Relaxed structures from a DFT study of Mn on Nb's site at the 1/2⟨111⟩ screw dislocation in Nb (Im-3m)

They can include metastable forms and reference structures, such as a clean host or a free molecule. Learned potentials proposed many of the starting structures, and made any amorphous part.

The defect in the dipole's cell (MnNb404), relaxed in PBEsol with the first 222 atoms held:
405
Lattice="20.0833 -20.8592 1.4861 20.0833 20.8592 -1.4861 0 0 8.5031" pbc="T T T"
Nb 20.99 17.399 -1.175
Nb 11.526 10.426 -0.655
Nb 15.645 8.146 -0.403
Nb 15.648 12.7 -0.422
Nb 23.69 12.772 -0.394
Nb 19.711 10.424 -0.332
Nb 19.703 15.042 -0.294
Nb 15.62 3.591 -0.241
Nb 6.013 5.881 -0.106
Nb 19.572 19.676 -0.13
Nb 15.473 -1.025 0.122
Nb 10.142 3.651 0.221
Nb 10.147 8.156 0.206
Nb 4.822 -1.022 0.353
Nb 26.31 12.783 0.428
Nb 14.277 5.873 0.534
Nb 14.278 10.423 0.451
Nb 11.457 -8.085 0.644
Nb 11.462 -3.385 0.558
Nb 18.362 8.129 0.621
Nb 18.365 12.718 0.604
Nb 22.359 15.099 0.624
Nb 8.775 1.329 0.714
Nb 4.669 3.598 0.686
Nb 18.322 17.317 0.713
Nb 7.535 -5.726 0.917
Nb 14.212 1.311 0.86
Nb 8.76 5.883 1.038
Nb 18.024 -5.757 1.225
Nb 3.562 -3.392 1.203
Nb 7.447 -1.036 1.178
Nb 18.022 -15.104 1.255
Nb 22.016 -12.722 1.275
Nb 18.009 -10.43 1.293
Nb 14.088 -3.372 1.294
Nb 12.903 8.155 1.34
Nb 26.103 -10.428 1.428
Nb 14.072 -8.076 1.438
Nb 3.401 1.272 1.47
Nb 12.898 3.611 1.486
Nb 17.011 10.423 1.508
Nb 24.991 15.132 1.475
Nb 17.003 5.857 1.586
Nb 21.047 12.747 1.558
Nb 17.01 14.989 1.551
Nb 10.148 -5.739 1.67
Nb 10.145 -1.034 1.655
Nb 20.99 17.399 1.659
Nb 7.389 3.617 1.793
Nb 20.809 -19.681 2.008
Nb 6.207 -3.37 2.03
Nb 16.736 -3.391 2.119
Nb 12.847 -1.041 2.131
Nb 20.678 -15.047 2.173
Nb 20.67 -10.429 2.211
Nb 11.53 5.879 2.225
Nb 11.526 10.426 2.18
Nb 16.691 -12.777 2.273
Nb 24.733 -12.705 2.3
Nb 16.692 -8.084 2.259
Nb 2.158 -1.094 2.29
Nb 12.761 -5.727 2.421
Nb 6.077 1.315 2.434
Nb 15.645 8.146 2.431
Nb 15.648 12.7 2.413
Nb 23.69 12.772 2.44
Nb 28.855 -10.43 2.534
Nb 19.711 10.424 2.502
Nb 19.703 15.042 2.541
Nb 11.511 1.324 2.578
Nb 15.62 3.591 2.593
Nb 8.84 -8.084 2.707
Nb 6.013 5.881 2.729
Nb 19.572 19.676 2.705
Nb 8.831 -3.384 2.768
Nb 15.473 -1.025 2.956
Nb 10.147 8.156 3.04
Nb 19.392 -17.403 3.054
Nb 19.336 -8.107 3.14
Nb 10.142 3.651 3.055
Nb 23.371 -14.994 3.162
Nb 19.334 -12.752 3.156
Nb 23.37 -10.428 3.205
Nb 15.388 -5.726 3.211
Nb 4.822 -1.022 3.187
Nb 15.38 -10.431 3.275
Nb 14.278 10.423 3.285
Nb 26.31 12.783 3.262
Nb 27.473 -12.699 3.39
Nb 11.462 -3.385 3.392
Nb 14.277 5.873 3.369
Nb 18.365 12.718 3.439
Nb 11.457 -8.085 3.478
Nb 8.775 1.329 3.548
Nb 4.669 3.598 3.52
Nb 18.362 8.129 3.456
Nb 22.359 15.099 3.459
Nb 18.322 17.317 3.547
Nb 14.212 1.311 3.694
Nb 7.535 -5.726 3.752
Nb 8.76 5.883 3.872
Nb 22.059 -17.322 4
Nb 3.562 -3.392 4.038
Nb 7.447 -1.036 4.012
Nb 18.022 -15.104 4.089
Nb 22.016 -12.722 4.109
Nb 18.009 -10.43 4.128
Nb 18.024 -5.757 4.059
Nb 14.088 -3.372 4.128
Nb 12.903 8.155 4.175
Nb 26.103 -10.428 4.262
Nb 14.072 -8.076 4.272
Nb 3.401 1.272 4.305
Nb 12.898 3.611 4.321
Nb 17.011 10.423 4.342
Nb 24.991 15.132 4.309
Nb 17.003 5.857 4.421
Nb 21.047 12.747 4.392
Nb 17.01 14.989 4.386
Nb 10.148 -5.739 4.504
Nb 10.145 -1.034 4.489
Nb 20.99 17.399 4.494
Nb 7.389 3.617 4.627
Nb 20.809 -19.681 4.843
Nb 6.207 -3.37 4.864
Nb 20.678 -15.047 5.007
Nb 20.67 -10.429 5.046
Nb 16.736 -3.391 4.953
Nb 12.847 -1.041 4.966
Nb 11.526 10.426 5.014
Nb 16.691 -12.777 5.107
Nb 24.733 -12.705 5.135
Nb 16.692 -8.084 5.093
Nb 2.158 -1.094 5.124
Nb 11.53 5.879 5.059
Nb 15.648 12.7 5.247
Nb 12.761 -5.727 5.255
Nb 6.077 1.315 5.268
Nb 15.645 8.146 5.265
Nb 19.711 10.424 5.336
Nb 23.69 12.772 5.275
Nb 28.855 -10.43 5.368
Nb 11.511 1.324 5.412
Nb 15.62 3.591 5.428
Nb 19.703 15.042 5.375
Nb 8.84 -8.084 5.541
Nb 19.572 19.676 5.539
Nb 8.831 -3.384 5.602
Nb 6.013 5.881 5.563
Nb 15.473 -1.025 5.79
Nb 19.392 -17.404 5.888
Nb 10.142 3.651 5.89
Nb 10.147 8.156 5.874
Nb 23.371 -14.994 5.996
Nb 19.334 -12.752 5.99
Nb 23.37 -10.427 6.039
Nb 19.336 -8.107 5.975
Nb 15.388 -5.726 6.045
Nb 4.822 -1.022 6.022
Nb 15.38 -10.431 6.11
Nb 14.278 10.423 6.12
Nb 26.31 12.783 6.096
Nb 27.473 -12.699 6.225
Nb 11.462 -3.385 6.226
Nb 14.277 5.873 6.203
Nb 11.457 -8.085 6.313
Nb 18.362 8.129 6.29
Nb 18.365 12.718 6.273
Nb 22.359 15.099 6.293
Nb 8.775 1.329 6.382
Nb 4.669 3.598 6.355
Nb 18.322 17.317 6.382
Nb 14.212 1.311 6.529
Nb 7.535 -5.726 6.586
Nb 8.76 5.883 6.706
Nb 22.059 -17.322 6.834
Nb 7.447 -1.036 6.847
Nb 18.022 -15.104 6.923
Nb 22.016 -12.722 6.943
Nb 18.024 -5.757 6.894
Nb 3.562 -3.392 6.872
Nb 18.009 -10.43 6.962
Nb 14.088 -3.372 6.962
Nb 12.903 8.155 7.009
Nb 26.103 -10.428 7.097
Nb 14.072 -8.075 7.106
Nb 3.401 1.272 7.139
Nb 24.991 15.132 7.143
Nb 12.898 3.611 7.155
Nb 17.011 10.423 7.177
Nb 21.047 12.747 7.226
Nb 17.01 14.989 7.22
Nb 10.148 -5.739 7.339
Nb 10.145 -1.034 7.324
Nb 17.003 5.857 7.255
Nb 7.389 3.617 7.461
Nb 20.809 -19.681 7.677
Nb 6.207 -3.37 7.699
Nb 20.678 -15.047 7.841
Nb 16.736 -3.391 7.787
Nb 12.847 -1.041 7.8
Nb 16.691 -12.777 7.942
Nb 20.67 -10.429 7.88
Nb 16.692 -8.084 7.927
Nb 11.53 5.879 7.894
Nb 24.733 -12.705 7.969
Nb 2.158 -1.094 7.958
Nb 12.761 -5.727 8.089
Nb 6.077 1.315 8.103
Nb 28.855 -10.43 8.202
Nb 11.511 1.324 8.247
Nb 8.84 -8.084 8.375
Nb 8.831 -3.384 8.437
Nb 19.392 -17.403 8.723
Nb 23.371 -14.994 8.831
Nb 19.334 -12.752 8.824
Nb 19.336 -8.107 8.809
Nb 15.38 -10.431 8.944
Nb 23.37 -10.427 8.874
Nb 15.388 -5.726 8.88
Nb 27.473 -12.699 9.059
Nb 22.059 -17.322 9.669
Nb 27.617 10.422 -0.594
Nb 23.693 8.072 -0.38
Nb 19.704 5.804 -0.262
Nb 34.161 3.355 -0.153
Nb 19.578 1.176 -0.069
Nb 30.084 1.044 0.215
Nb 30.227 5.719 0.202
Nb 27.483 -3.588 0.398
Nb 36.973 -1.275 0.409
Nb 26.31 8.061 0.442
Nb 26.334 3.298 0.556
Nb 22.373 10.424 0.587
Nb 32.889 1.028 0.683
Nb 36.815 3.384 0.674
Nb 22.366 5.746 0.654
Nb 31.619 -5.881 0.842
Nb 18.321 3.531 0.762
Nb 22.259 1.089 0.854
Nb 26.188 -1.266 1.005
Nb 18.143 -1.094 1.015
Nb 32.837 5.71 0.956
Nb 22.074 -3.536 1.121
Nb 35.706 -3.597 1.192
Nb 31.579 -1.305 1.163
Nb 28.926 8.066 1.232
Nb 22.021 -8.132 1.26
Nb 28.903 3.367 1.314
Nb 12.907 12.697 1.323
Nb 14.07 -12.794 1.449
Nb 26.105 -5.868 1.351
Nb 25.003 10.423 1.438
Nb 35.548 1.016 1.524
Nb 24.999 5.705 1.495
Nb 21.047 8.099 1.573
Nb 10.148 -10.436 1.681
Nb 30.232 -8.157 1.674
Nb 30.248 -3.661 1.675
Nb 20.998 3.447 1.7
Nb 24.918 1.023 1.757
Nb 16.895 1.268 1.821
Nb 20.823 -1.178 1.945
Nb 31.531 3.361 1.933
Nb 34.366 -5.88 1.984
Nb 31.541 8.074 2.002
Nb 20.684 -5.811 2.143
Nb 24.768 -3.588 2.127
Nb 28.89 -1.367 2.174
Nb 27.617 10.421 2.24
Nb 24.739 -8.148 2.284
Nb 34.296 -1.312 2.276
Nb 27.618 5.692 2.284
Nb 38.221 1.088 2.423
Nb 12.763 -10.436 2.47
Nb 28.85 -5.879 2.494
Nb 27.558 1.018 2.47
Nb 23.692 8.074 2.455
Nb 23.664 3.38 2.592
Nb 19.704 5.804 2.572
Nb 34.171 3.359 2.676
Nb 19.575 1.176 2.766
Nb 32.99 -3.616 2.922
Nb 23.51 -1.267 2.892
Nb 19.401 -3.455 3.009
Nb 30.223 1.02 3.045
Nb 30.234 5.726 3.043
Nb 23.382 -5.856 3.132
Nb 15.385 -15.143 3.235
Nb 27.48 -3.612 3.241
Nb 36.98 -1.276 3.242
Nb 26.309 8.062 3.272
Nb 27.479 -8.155 3.375
Nb 26.307 3.342 3.415
Nb 22.373 10.424 3.42
Nb 32.926 1.03 3.52
Nb 36.82 3.385 3.508
Nb 22.364 5.747 3.486
Nb 18.32 3.531 3.596
Nb 31.622 -5.886 3.681
Nb 22.253 1.087 3.696
Nb 18.143 -1.094 3.849
Nb 32.843 5.712 3.79
Nb 26.192 -1.291 3.86
Nb 35.707 -3.599 4.028
Nb 22.073 -3.529 3.952
Nb 31.611 -1.332 4.006
Nb 22.02 -8.132 4.095
Nb 28.922 8.07 4.067
Nb 26.11 -5.87 4.186
Nb 28.91 3.35 4.15
Nb 12.907 12.698 4.159
Nb 14.07 -12.793 4.283
Nb 24.997 5.713 4.333
Nb 25.003 10.423 4.273
Nb 35.559 1.016 4.356
Nb 21.047 8.099 4.408
Nb 10.148 -10.437 4.514
Nb 30.234 -8.159 4.51
Nb 30.237 -3.647 4.509
Nb 20.994 3.447 4.536
Nb 24.939 1.022 4.594
Nb 16.893 1.268 4.656
Nb 34.369 -5.886 4.82
Nb 20.82 -1.178 4.781
Nb 31.545 3.38 4.77
Nb 31.54 8.073 4.837
Nb 20.686 -5.808 4.977
Nb 24.769 -3.589 4.956
Nb 28.876 -1.315 4.992
Nb 24.739 -8.146 5.121
Nb 34.299 -1.32 5.114
Nb 27.625 5.704 5.123
Nb 27.618 10.42 5.075
Nb 12.764 -10.435 5.304
Nb 28.854 -5.877 5.331
Nb 38.221 1.088 5.258
Nb 23.69 8.076 5.288
Nb 23.66 3.372 5.426
Nb 19.703 5.803 5.407
Nb 27.56 1.024 5.524
Nb 34.171 3.363 5.512
Nb 19.576 1.175 5.598
Nb 23.516 -1.254 5.733
Nb 32.982 -3.618 5.762
Nb 19.4 -3.455 5.844
Nb 30.272 1.034 5.869
Nb 30.232 5.727 5.873
Nb 23.383 -5.857 5.967
Nb 15.387 -15.141 6.072
Nb 27.49 -3.588 6.076
Nb 36.974 -1.277 6.078
Nb 26.309 8.059 6.109
Nb 27.479 -8.152 6.212
Nb 26.297 3.359 6.25
Nb 36.817 3.387 6.344
Nb 22.365 5.743 6.323
Nb 22.374 10.423 6.255
Nb 32.943 1.028 6.353
Nb 18.32 3.532 6.431
Nb 31.617 -5.875 6.514
Nb 22.259 1.088 6.533
Nb 32.841 5.716 6.625
Nb 26.175 -1.288 6.698
Nb 18.143 -1.093 6.684
Nb 22.08 -3.531 6.786
Nb 31.571 -1.321 6.848
Nb 22.022 -8.131 6.929
Nb 35.705 -3.6 6.864
Nb 28.926 8.072 6.897
Nb 26.109 -5.861 7.02
Nb 28.887 3.345 7.005
Nb 12.907 12.698 6.992
Nb 14.072 -12.791 7.119
Nb 25.004 10.423 7.107
Nb 35.553 1.017 7.195
Nb 24.998 5.706 7.174
Nb 21.047 8.099 7.242
Nb 10.149 -10.435 7.349
Nb 30.234 -8.153 7.344
Nb 30.218 -3.614 7.345
Nb 20.996 3.445 7.368
Nb 24.991 1.021 7.453
Nb 16.893 1.268 7.49
Nb 20.821 -1.18 7.612
Nb 31.529 3.368 7.609
Nb 34.364 -5.88 7.653
Nb 31.539 8.074 7.673
Nb 20.685 -5.809 7.811
Nb 24.772 -3.577 7.798
Nb 28.787 -1.198 7.82
Nb 24.74 -8.145 7.955
Nb 34.285 -1.314 7.952
Nb 27.619 5.71 7.957
Nb 12.764 -10.435 8.139
Nb 38.22 1.088 8.092
Nb 28.852 -5.865 8.161
Mn 27.457 1.094 8.248
Nb 23.658 3.379 8.26
Nb 32.978 -3.607 8.589
Nb 23.502 -1.264 8.563
Nb 19.399 -3.455 8.678
Nb 23.382 -5.856 8.799
Nb 15.386 -15.141 8.907
Nb 27.479 -8.154 9.043

The defect in the dipole's cell (MnNb404), relaxed in PBEsol with the first 222 atoms held:
405
Lattice="20.0833 -20.8592 1.4861 20.0833 20.8592 -1.4861 0 0 8.5031" pbc="T T T"
Nb 20.99 17.399 -1.175
Nb 27.617 10.427 -0.593
Nb 15.645 8.146 -0.403
Nb 23.69 12.772 -0.394
Nb 19.699 5.807 -0.261
Nb 19.711 10.424 -0.332
Nb 19.703 15.042 -0.294
Nb 15.62 3.591 -0.241
Nb 6.013 5.881 -0.106
Nb 15.473 -1.025 0.122
Nb 10.142 3.651 0.221
Nb 10.147 8.156 0.206
Nb 4.822 -1.022 0.353
Nb 26.31 12.783 0.428
Nb 14.277 5.873 0.534
Nb 11.457 -8.085 0.644
Nb 11.462 -3.385 0.558
Nb 18.362 8.129 0.621
Nb 22.372 10.425 0.586
Nb 18.365 12.718 0.604
Nb 22.359 15.099 0.624
Nb 8.775 1.329 0.714
Nb 4.669 3.598 0.686
Nb 18.316 3.533 0.764
Nb 7.535 -5.726 0.917
Nb 14.212 1.311 0.86
Nb 8.76 5.883 1.038
Nb 18.024 -5.757 1.225
Nb 3.562 -3.392 1.203
Nb 7.447 -1.036 1.178
Nb 18.022 -15.104 1.255
Nb 22.016 -12.722 1.275
Nb 18.009 -10.43 1.293
Nb 14.088 -3.372 1.294
Nb 12.903 8.155 1.34
Nb 14.072 -8.076 1.438
Nb 25.001 10.426 1.438
Nb 3.401 1.272 1.47
Nb 12.898 3.611 1.486
Nb 17.011 10.423 1.508
Nb 24.991 15.132 1.475
Nb 17.003 5.857 1.586
Nb 21.045 8.102 1.573
Nb 21.047 12.747 1.558
Nb 10.149 -10.432 1.682
Nb 10.148 -5.739 1.67
Nb 10.145 -1.034 1.655
Nb 20.99 17.399 1.659
Nb 16.892 1.268 1.823
Nb 7.389 3.617 1.793
Nb 20.809 -19.681 2.008
Nb 6.207 -3.37 2.03
Nb 16.736 -3.391 2.119
Nb 12.847 -1.041 2.131
Nb 20.678 -15.047 2.173
Nb 20.67 -10.429 2.211
Nb 11.53 5.879 2.225
Nb 27.617 10.427 2.242
Nb 16.691 -12.777 2.273
Nb 24.733 -12.705 2.3
Nb 16.692 -8.084 2.259
Nb 2.158 -1.094 2.29
Nb 12.761 -5.727 2.421
Nb 6.077 1.315 2.434
Nb 15.645 8.146 2.431
Nb 23.69 12.772 2.44
Nb 12.764 -10.432 2.472
Nb 19.711 10.424 2.502
Nb 19.703 15.042 2.541
Nb 11.511 1.324 2.578
Nb 15.62 3.591 2.593
Nb 19.699 5.807 2.573
Nb 8.84 -8.084 2.707
Nb 6.013 5.881 2.729
Nb 8.831 -3.384 2.768
Nb 15.473 -1.025 2.956
Nb 10.147 8.156 3.04
Nb 19.392 -17.403 3.054
Nb 19.336 -8.107 3.14
Nb 10.142 3.651 3.055
Nb 23.371 -14.994 3.162
Nb 19.334 -12.752 3.156
Nb 15.388 -5.726 3.211
Nb 4.822 -1.022 3.187
Nb 15.38 -10.431 3.275
Nb 26.31 12.783 3.262
Nb 27.473 -12.699 3.39
Nb 11.462 -3.385 3.392
Nb 14.277 5.873 3.369
Nb 22.372 10.425 3.42
Nb 18.365 12.718 3.439
Nb 11.457 -8.085 3.478
Nb 8.775 1.329 3.548
Nb 4.669 3.598 3.52
Nb 18.362 8.129 3.456
Nb 22.359 15.099 3.459
Nb 18.316 3.533 3.599
Nb 14.212 1.311 3.694
Nb 7.535 -5.726 3.752
Nb 8.76 5.883 3.872
Nb 22.059 -17.322 4
Nb 3.562 -3.392 4.038
Nb 7.447 -1.036 4.012
Nb 18.022 -15.104 4.089
Nb 22.016 -12.722 4.109
Nb 18.009 -10.43 4.128
Nb 18.024 -5.757 4.059
Nb 14.088 -3.372 4.128
Nb 12.903 8.155 4.175
Nb 14.072 -8.076 4.272
Nb 3.401 1.272 4.305
Nb 12.898 3.611 4.321
Nb 17.011 10.423 4.342
Nb 25.001 10.426 4.272
Nb 24.991 15.132 4.309
Nb 17.003 5.857 4.421
Nb 21.044 8.102 4.407
Nb 21.047 12.747 4.392
Nb 10.149 -10.432 4.517
Nb 10.148 -5.739 4.504
Nb 10.145 -1.034 4.489
Nb 20.99 17.399 4.494
Nb 7.389 3.617 4.627
Nb 16.892 1.268 4.657
Nb 20.809 -19.681 4.843
Nb 6.207 -3.37 4.864
Nb 20.678 -15.047 5.007
Nb 20.67 -10.429 5.046
Nb 16.736 -3.391 4.953
Nb 12.847 -1.041 4.966
Nb 16.691 -12.777 5.107
Nb 24.733 -12.705 5.135
Nb 16.692 -8.084 5.093
Nb 2.158 -1.094 5.124
Nb 11.53 5.879 5.059
Nb 27.617 10.427 5.076
Nb 12.764 -10.432 5.306
Nb 12.761 -5.727 5.255
Nb 6.077 1.315 5.268
Nb 15.645 8.146 5.265
Nb 19.711 10.424 5.336
Nb 23.69 12.772 5.275
Nb 11.511 1.324 5.412
Nb 15.62 3.591 5.428
Nb 19.699 5.807 5.407
Nb 19.703 15.042 5.375
Nb 8.84 -8.084 5.541
Nb 8.831 -3.384 5.602
Nb 6.013 5.881 5.563
Nb 15.473 -1.025 5.79
Nb 19.392 -17.404 5.888
Nb 10.142 3.651 5.89
Nb 10.147 8.156 5.874
Nb 23.371 -14.994 5.996
Nb 19.334 -12.752 5.99
Nb 19.336 -8.107 5.975
Nb 15.388 -5.726 6.045
Nb 4.822 -1.022 6.022
Nb 15.38 -10.431 6.11
Nb 26.31 12.783 6.096
Nb 27.473 -12.699 6.225
Nb 11.462 -3.385 6.226
Nb 14.277 5.873 6.203
Nb 11.457 -8.085 6.313
Nb 18.362 8.129 6.29
Nb 22.372 10.425 6.254
Nb 18.365 12.718 6.273
Nb 22.359 15.099 6.293
Nb 8.775 1.329 6.382
Nb 18.316 3.533 6.433
Nb 4.669 3.598 6.355
Nb 14.212 1.311 6.529
Nb 7.535 -5.726 6.586
Nb 8.76 5.883 6.706
Nb 22.059 -17.322 6.834
Nb 7.447 -1.036 6.847
Nb 18.022 -15.104 6.923
Nb 22.016 -12.722 6.943
Nb 18.024 -5.757 6.894
Nb 3.562 -3.392 6.872
Nb 18.009 -10.43 6.962
Nb 14.088 -3.372 6.962
Nb 12.903 8.155 7.009
Nb 14.072 -8.075 7.106
Nb 3.401 1.272 7.139
Nb 25.001 10.426 7.107
Nb 24.991 15.132 7.143
Nb 12.898 3.611 7.155
Nb 21.045 8.102 7.242
Nb 17.011 10.423 7.177
Nb 21.047 12.747 7.226
Nb 10.148 -5.739 7.339
Nb 10.145 -1.034 7.324
Nb 17.003 5.857 7.255
Nb 10.149 -10.432 7.351
Nb 16.892 1.268 7.491
Nb 7.389 3.617 7.461
Nb 20.809 -19.681 7.677
Nb 6.207 -3.37 7.699
Nb 20.678 -15.047 7.841
Nb 16.736 -3.391 7.787
Nb 12.847 -1.041 7.8
Nb 16.691 -12.777 7.942
Nb 20.67 -10.429 7.88
Nb 16.692 -8.084 7.927
Nb 11.53 5.879 7.894
Nb 24.733 -12.705 7.969
Nb 2.158 -1.094 7.958
Nb 12.764 -10.432 8.14
Nb 12.761 -5.727 8.089
Nb 6.077 1.315 8.103
Nb 11.511 1.324 8.247
Nb 8.84 -8.084 8.375
Nb 8.831 -3.384 8.437
Nb 19.392 -17.403 8.723
Nb 23.371 -14.994 8.831
Nb 19.334 -12.752 8.824
Nb 19.336 -8.107 8.809
Nb 15.38 -10.431 8.944
Nb 15.388 -5.726 8.88
Nb 27.473 -12.699 9.059
Nb 22.059 -17.322 9.669
Nb 11.526 10.43 -0.651
Nb 23.69 8.08 -0.384
Nb 15.647 12.704 -0.42
Nb 34.162 3.356 -0.158
Nb 19.576 1.178 -0.071
Nb 19.571 19.678 -0.127
Nb 30.2 0.932 0.196
Nb 30.229 5.708 0.197
Nb 27.52 -3.552 0.41
Nb 36.978 -1.273 0.413
Nb 26.309 8.07 0.437
Nb 14.277 10.426 0.452
Nb 26.306 3.35 0.551
Nb 22.36 5.753 0.648
Nb 32.904 1.019 0.7
Nb 36.814 3.384 0.675
Nb 18.321 17.318 0.716
Nb 31.62 -5.88 0.86
Nb 22.26 1.086 0.851
Nb 32.84 5.711 0.95
Nb 18.143 -1.093 1.016
Nb 22.073 -3.53 1.12
Nb 31.581 -1.357 1.147
Nb 26.178 -1.322 1.055
Nb 35.71 -3.593 1.201
Nb 28.923 8.069 1.228
Nb 22.023 -8.129 1.261
Nb 28.913 3.339 1.276
Nb 12.908 12.696 1.331
Nb 14.069 -12.792 1.448
Nb 26.105 -10.423 1.433
Nb 26.12 -5.862 1.359
Nb 35.551 1.015 1.528
Nb 24.995 5.723 1.493
Nb 17.005 14.992 1.555
Nb 30.234 -8.153 1.684
Nb 30.248 -3.649 1.711
Nb 24.92 1.023 1.733
Nb 20.995 3.451 1.699
Nb 20.815 -1.181 1.944
Nb 31.536 3.364 1.928
Nb 34.361 -5.879 1.994
Nb 31.539 8.071 2
Nb 20.688 -5.81 2.143
Nb 24.777 -3.579 2.141
Nb 28.864 -1.336 2.147
Nb 11.526 10.428 2.183
Nb 24.74 -8.143 2.293
Nb 34.3 -1.315 2.286
Nb 27.616 5.712 2.271
Nb 38.219 1.09 2.426
Nb 15.65 12.702 2.414
Nb 28.855 -10.425 2.539
Nb 28.855 -5.872 2.516
Nb 27.531 1.054 2.498
Nb 23.69 8.079 2.451
Nb 23.651 3.391 2.579
Nb 34.164 3.356 2.673
Nb 19.571 19.677 2.708
Nb 19.574 1.178 2.762
Nb 32.99 -3.61 2.933
Nb 23.493 -1.268 2.895
Nb 19.396 -3.457 3.007
Nb 30.223 1.005 3.035
Nb 30.229 5.722 3.029
Nb 23.389 -5.852 3.131
Nb 15.387 -15.142 3.234
Nb 23.372 -10.423 3.208
Nb 36.977 -1.273 3.248
Nb 27.499 -3.589 3.265
Nb 26.311 8.073 3.272
Nb 14.278 10.427 3.288
Nb 27.481 -8.151 3.387
Nb 26.292 3.375 3.395
Nb 32.921 1.02 3.534
Nb 36.816 3.385 3.509
Nb 22.356 5.753 3.484
Nb 18.319 17.318 3.552
Nb 31.618 -5.882 3.702
Nb 22.251 1.089 3.689
Nb 32.843 5.714 3.786
Nb 26.197 -1.311 3.893
Nb 18.141 -1.092 3.85
Nb 35.709 -3.598 4.033
Nb 22.069 -3.534 3.957
Nb 31.569 -1.339 3.998
Nb 22.023 -8.128 4.097
Nb 28.924 3.378 4.122
Nb 28.926 8.073 4.063
Nb 26.112 -5.866 4.193
Nb 12.908 12.699 4.162
Nb 14.069 -12.793 4.282
Nb 26.105 -10.423 4.269
Nb 24.994 5.724 4.323
Nb 35.549 1.017 4.363
Nb 17.003 14.993 4.389
Nb 30.238 -8.156 4.52
Nb 30.239 -3.624 4.541
Nb 20.991 3.451 4.536
Nb 24.909 1.024 4.571
Nb 34.359 -5.882 4.832
Nb 20.814 -1.182 4.778
Nb 31.545 3.37 4.758
Nb 31.541 8.074 4.836
Nb 20.687 -5.81 4.978
Nb 24.771 -3.571 4.978
Nb 11.527 10.429 5.018
Nb 24.741 -8.142 5.126
Nb 34.296 -1.318 5.113
Nb 27.626 5.714 5.114
Nb 15.647 12.703 5.249
Nb 28.871 -1.363 5.253
Nb 27.526 1.066 5.308
Nb 38.219 1.09 5.261
Nb 23.691 8.077 5.287
Nb 28.856 -10.424 5.374
Nb 28.862 -5.868 5.351
Nb 23.654 3.382 5.419
Nb 34.165 3.36 5.511
Nb 19.57 19.677 5.542
Nb 19.573 1.178 5.599
Nb 23.494 -1.265 5.725
Nb 32.976 -3.604 5.77
Nb 19.393 -3.458 5.842
Nb 30.23 1.014 5.861
Nb 30.237 5.716 5.869
Nb 23.373 -10.422 6.043
Nb 23.39 -5.849 5.968
Nb 15.388 -15.141 6.069
Nb 27.493 -3.607 6.106
Nb 36.976 -1.272 6.084
Nb 26.313 8.067 6.107
Nb 14.279 10.425 6.122
Nb 27.484 -8.147 6.224
Nb 26.302 3.363 6.241
Nb 36.814 3.385 6.344
Nb 22.361 5.749 6.319
Nb 32.916 1.013 6.368
Nb 18.319 17.319 6.385
Nb 31.615 -5.874 6.539
Nb 22.253 1.083 6.524
Nb 32.844 5.716 6.622
Nb 18.14 -1.092 6.685
Nb 22.067 -3.531 6.785
Nb 26.23 -1.33 6.751
Nb 31.562 -1.34 6.84
Nb 22.022 -8.129 6.931
Nb 35.704 -3.593 6.867
Nb 28.927 8.072 6.898
Nb 26.118 -5.86 7.034
Nb 28.924 3.34 6.965
Nb 12.905 12.702 6.997
Nb 14.07 -12.792 7.116
Nb 26.105 -10.422 7.102
Nb 35.545 1.017 7.199
Nb 25.003 5.711 7.162
Nb 17.005 14.992 7.223
Nb 30.237 -8.152 7.354
Nb 30.205 -3.562 7.395
Nb 24.94 1.014 7.412
Nb 20.994 3.45 7.37
Nb 20.816 -1.183 7.614
Nb 31.539 3.351 7.604
Nb 34.362 -5.879 7.661
Nb 31.539 8.072 7.669
Nb 20.688 -5.811 7.812
Nb 24.766 -3.585 7.81
Nb 27.624 5.708 7.948
Nb 24.741 -8.139 7.962
Mn 28.887 -1.514 8.028
Nb 34.288 -1.316 7.95
Nb 27.623 0.882 8.149
Nb 38.218 1.09 8.095
Nb 28.855 -10.423 8.209
Nb 28.861 -5.867 8.183
Nb 23.661 3.381 8.249
Nb 32.987 -3.611 8.599
Nb 23.504 -1.271 8.553
Nb 19.396 -3.458 8.677
Nb 23.389 -5.854 8.806
Nb 15.386 -15.142 8.904
Nb 23.372 -10.424 8.877
Nb 27.479 -8.149 9.057
